Relaxed surfaces of ThNi2 (P6/mmm)

Miller indices refer to the conventional cell with roughly a = 4.0 Å, c = 3.8 Å. A slab's termination, or an adsorbate's site, needn't be the most stable one. Unless it was free, the lattice is the bulk crystal's, which may come from another functional.

A (10-11) slab (12 Ni and 6 Th atoms), relaxed in r2SCAN:
18
Lattice="4.0727 0 0 2.0364 5.1724 0 0 0 29.3791" pbc="T T F"
Ni 4.073 0.63 8.222
Th 2.036 2.548 8.296
Ni 4.073 4.667 8.661
Ni 4.073 2.894 10.254
Th 0 0 10.838
Ni 2.036 2.197 11.259
Ni 2.036 0.611 13.005
Th 4.073 2.785 13.375
Ni 2.036 4.97 13.845
Ni 2.036 3.332 15.534
Th 2.036 0.344 16.004
Ni 4.073 2.518 16.375
Ni 4.073 0.932 18.12
Th 2.036 3.129 18.541
Ni 2.036 0.236 19.125
Ni 4.073 3.634 20.719
Th 4.073 0.581 21.083
Ni 2.036 2.499 21.157

A (11-22) slab (40 Ni and 20 Th atoms), relaxed in r2SCAN with the first 18 atoms held:
60
Lattice="5.5588 0 0 0 14.1083 0 0 0 29.4793" pbc="T T F"
Th 2.166 0 13.354
Ni 4.945 1.176 13.354
Ni 4.945 5.878 13.354
Th 2.166 7.054 13.354
Ni 4.945 8.23 13.354
Ni 4.945 12.933 13.354
Ni 3.453 2.351 14.74
Th 0.674 3.527 14.74
Ni 3.453 4.703 14.74
Ni 3.453 9.406 14.74
Th 0.674 10.581 14.74
Ni 3.453 11.757 14.74
Th 4.741 0 16.126
Ni 1.961 1.176 16.126
Ni 1.961 5.878 16.126
Th 4.741 7.054 16.126
Ni 1.961 8.23 16.126
Ni 1.961 12.933 16.126
Th 2.71 0 8.07
Ni 0.148 1.17 8.253
Ni 0.148 12.938 8.253
Ni 3.878 2.304 9.202
Ni 3.878 11.805 9.202
Th 1.172 3.522 9.262
Th 1.172 10.586 9.262
Ni 4.16 4.622 9.523
Ni 4.16 9.486 9.523
Ni 2.422 5.888 10.484
Ni 2.422 8.221 10.484
Ni 2.284 1.215 10.582
Th 5.192 7.054 10.556
Ni 2.284 12.894 10.582
Th 5.138 0 10.684
Ni 0.867 4.778 11.863
Ni 0.867 9.331 11.863
Ni 0.868 2.427 12.027
Th 3.663 3.553 11.968
Th 3.663 10.555 11.968
Ni 0.868 11.681 12.027
Ni 0.479 2.427 17.452
Th 3.243 3.553 17.511
Th 3.243 10.555 17.511
Ni 0.479 11.681 17.452
Ni 0.481 4.778 17.616
Ni 0.481 9.331 17.616
Th 1.768 0 18.796
Ni 4.622 1.215 18.897
Th 1.714 7.054 18.923
Ni 4.622 12.894 18.897
Ni 4.485 5.888 18.995
Ni 4.485 8.221 18.995
Ni 2.746 4.622 19.956
Ni 2.746 9.486 19.956
Th 0.175 3.522 20.217
Th 0.175 10.586 20.217
Ni 3.028 2.304 20.278
Ni 3.028 11.805 20.278
Ni 1.199 1.17 21.227
Ni 1.199 12.938 21.227
Th 4.196 0 21.409

A (0001) slab (8 Ni and 4 Th atoms), relaxed in r2SCAN with the first 6 atoms held:
12
Lattice="4.0727 0 0 -2.0364 3.5271 0 0 0 28.8614" pbc="T T F"
Th 0 0 11.593
Ni 2.036 1.176 13.485
Ni 0 2.351 13.485
Th 0 0 15.376
Ni 2.036 1.176 17.268
Ni 0 2.351 17.268
Th 0 0 8.038
Ni 2.036 1.176 9.56
Ni 0 2.351 9.56
Th 0 0 19.263
Ni 2.036 1.176 20.951
Ni 0 2.351 20.951

A (10-12) slab (20 Ni and 10 Th atoms), relaxed in r2SCAN with the first 14 atoms held:
30
Lattice="4.0727 0 0 0 8.0046 0 0 0 31.7344" pbc="T T F"
Ni 2.036 3.718 12.255
Th 2.036 6.684 12.811
Ni 2.036 1.646 13.367
Ni 0 0.61 13.922
Th 0 3.576 14.478
Ni 0 6.542 15.034
Ni 2.036 5.506 15.589
Th 2.036 0.468 16.145
Ni 2.036 3.434 16.701
Ni 0 2.398 17.256
Th 0 5.364 17.812
Ni 0 0.326 18.368
Ni 2.036 7.294 18.923
Th 2.036 2.256 19.479
Th 0 0.348 7.997
Ni 2.036 2.008 8.833
Ni 0 3.194 8.754
Th 2.036 4.946 9.542
Ni 2.036 7.864 9.817
Ni 0 6.807 10.4
Th 0 1.817 11.175
Ni 0 4.752 11.616
Ni 2.036 5.208 19.979
Ni 0 4.198 20.578
Th 0 7.187 21.164
Ni 0 2.137 21.7
Ni 2.036 1.102 22.152
Th 2.036 4.138 22.688
Ni 2.036 6.99 23.163
Ni 0 5.893 23.541
